Relaxed point defects in Ti2Ni3 (Cmcm)

Each is one defect in a periodic cell, named by the atoms that it adds and removes. Nearby atoms may have rearranged, and its site needn't be the most stable one. Unless it was free, the lattice is the bulk crystal's, which may come from another functional.

One interstitial N atom (NNi12Ti8, net moment 0.1 μB), relaxed in r2SCAN with the lattice free:
21
Lattice="-0.0042 -4.502 -4.3319 0 4.4496 -4.2802 6.6523 6.7167 0.042" pbc="T T T"
Ti 1.496 1.16 -7.526
Ni 2.682 3.503 -7.514
Ni 0.004 -0.873 -7.396
Ni 0.005 0.714 -5.504
Ti 1.489 -1.313 -5.365
Ni 2.741 0.77 -5.376
Ni 3.979 3.055 -5.345
Ti 1.451 3.172 -5.339
Ni 2.653 5.281 -5.328
Ti 5.165 5.398 -5.333
N 0.007 2.172 -4.284
Ni 0.009 -0.992 -3.227
Ti 1.435 1.162 -3.223
Ni 3.92 1.338 -3.202
Ti 5.172 3.422 -3.214
Ni 2.704 3.579 -3.185
Ni 4.012 5.779 -3.198
Ti 5.215 7.888 -3.188
Ni 0.004 0.886 -1.061
Ni 3.961 3.032 -1.061
Ti 5.231 5.448 -1.023
